Relaxed surfaces of HfNi2Si2 (I4/mmm)

Miller indices refer to the conventional cell with roughly a = 3.7 Å, c = 9.6 Å. A slab's termination, or an adsorbate's site, needn't be the most stable one. Unless it was free, the lattice is the bulk crystal's, which may come from another functional.

A (103) slab (6 Hf, 12 Ni and 12 Si atoms), relaxed in PBEsol:
30
Lattice="3.715 0 0 -1.8575 7.3526 0 0 0 28.3297" pbc="T T F"
Si 0 6.526 7.675
Ni 1.857 1.465 7.782
Si 0 2.507 8.231
Hf 1.857 4.593 8.331
Ni 0 0.094 8.644
Ni 0 6.117 9.93
Si 0 3.827 10.194
Hf 1.857 1.696 10.493
Si 1.857 6.925 10.854
Ni 1.857 4.694 11.142
Ni 0 3.278 12.357
Si 0 1.056 12.604
Hf 0 6.258 12.944
Si 1.857 4.095 13.304
Ni 1.857 1.858 13.55
Ni 0 0.491 14.78
Si 1.857 5.607 15.026
Hf 0 3.444 15.386
Si 1.857 1.293 15.726
Ni 0 6.424 15.973
Ni 1.857 5.008 17.188
Si 1.857 2.777 17.476
Hf 0 0.653 17.837
Si 0 5.874 18.135
Ni 0 3.585 18.4
Ni 1.857 2.255 19.686
Hf 1.857 5.108 19.999
Si 0 7.195 20.099
Ni 0 0.884 20.547
Si 0 3.176 20.655

A (104) slab (11 Hf, 22 Ni and 22 Si atoms), relaxed in PBEsol with the first 20 atoms held:
55
Lattice="3.715 0 0 0 17.6876 0 0 0 26.1691" pbc="T T F"
Si 0 14.669 11.53
Ni 0 8.065 11.573
Si 0 10.304 11.617
Hf 1.857 12.487 11.573
Ni 0 16.908 11.573
Si 1.857 4.265 12.537
Hf 0 2.082 12.581
Ni 1.857 6.504 12.581
Ni 1.857 15.348 12.581
Si 1.857 17.587 12.624
Si 0 11.548 13.545
Ni 0 4.944 13.588
Si 0 7.183 13.632
Hf 1.857 9.365 13.588
Ni 0 13.787 13.588
Si 1.857 1.144 14.552
Ni 1.857 3.383 14.596
Ni 1.857 12.227 14.596
Si 1.857 14.466 14.639
Hf 0 16.649 14.596
Si 0 3.253 7.648
Ni 0 5.464 7.774
Si 1.857 6.364 8.415
Si 1.857 10.387 8.411
Ni 1.857 4.008 8.604
Hf 0 8.405 8.783
Ni 1.857 12.634 8.847
Si 0 13.591 9.432
Si 0 17.63 9.377
Ni 0 11.164 9.508
Ni 0 2.253 9.592
Hf 1.857 15.642 9.773
Ni 1.857 0.706 10.485
Si 1.857 7.378 10.525
Si 1.857 2.996 10.61
Hf 0 5.242 10.605
Ni 1.857 9.673 10.586
Si 0 8.435 15.542
Ni 0 1.782 15.565
Si 0 4.084 15.638
Hf 1.857 6.261 15.641
Ni 0 10.708 15.65
Hf 0 13.49 16.379
Ni 1.857 9.088 16.576
Ni 1.857 0.286 16.664
Si 1.857 15.537 16.746
Si 1.857 11.518 16.869
Ni 0 16.498 17.318
Hf 1.857 3.056 17.372
Ni 0 7.502 17.625
Si 0 1.057 17.739
Si 0 5.07 17.775
Ni 1.857 6.034 18.323
Hf 0 10.112 18.256
Si 1.857 8.256 18.775

A (112) slab (6 Hf, 12 Ni and 12 Si atoms), relaxed in PBEsol:
30
Lattice="5.2538 0 0 0 5.4689 0 0 0 27.6224" pbc="T T F"
Si 0 3.215 7.412
Ni 1.329 1.578 8.089
Ni 3.924 1.578 8.089
Hf 2.627 4.227 8.245
Si 0 5.271 8.419
Si 2.627 1.957 9.832
Ni 1.289 0.214 10.292
Ni 3.965 0.214 10.292
Hf 0 2.954 10.39
Si 2.627 3.971 10.937
Si 0 0.693 12.083
Hf 2.627 1.685 12.667
Ni 1.304 4.445 12.662
Ni 3.95 4.445 12.662
Si 0 2.697 13.209
Si 2.627 4.877 14.414
Hf 0 0.421 14.955
Ni 1.323 3.13 14.96
Ni 3.931 3.13 14.96
Si 2.627 1.413 15.54
Si 0 3.603 16.685
Hf 2.627 4.62 17.232
Ni 1.338 1.891 17.33
Ni 3.916 1.891 17.33
Si 0 0.148 17.79
Si 2.627 2.303 19.203
Hf 0 3.347 19.377
Ni 1.298 0.527 19.533
Ni 3.956 0.527 19.533
Si 2.627 4.359 20.21

A (116) slab (8 Hf, 16 Ni and 16 Si atoms), relaxed in PBEsol:
40
Lattice="5.2538 0 0 0 9.2257 0 0 0 25.3319" pbc="T T F"
Si 0 3.267 7.579
Si 0 6.935 8.035
Ni 1.244 5.071 8.06
Ni 4.01 5.071 8.06
Hf 0 0.413 8.252
Si 2.627 0.728 8.712
Ni 1.358 2.6 9.218
Ni 3.896 2.6 9.218
Hf 2.627 7.294 9.364
Si 2.627 4.415 9.635
Si 0 7.829 10.238
Hf 0 5.018 10.595
Ni 1.339 0.415 10.653
Ni 3.915 0.415 10.653
Si 0 2.173 10.952
Si 2.627 5.587 11.602
Hf 2.627 2.742 12.006
Ni 1.312 7.361 11.983
Ni 3.942 7.361 11.983
Si 2.627 9.118 12.415
Si 0 3.351 12.917
Hf 0 0.502 13.326
Ni 1.315 5.109 13.348
Ni 3.939 5.109 13.348
Si 0 6.883 13.73
Si 2.627 1.071 14.38
Ni 1.288 2.829 14.679
Ni 3.965 2.829 14.679
Hf 2.627 7.452 14.737
Si 2.627 4.641 15.094
Si 0 8.055 15.697
Hf 0 5.176 15.968
Ni 1.269 0.644 16.114
Ni 3.984 0.644 16.114
Si 0 2.516 16.62
Hf 2.627 2.831 17.08
Si 2.627 5.535 17.297
Ni 1.383 7.399 17.272
Ni 3.871 7.399 17.272
Si 2.627 9.203 17.753
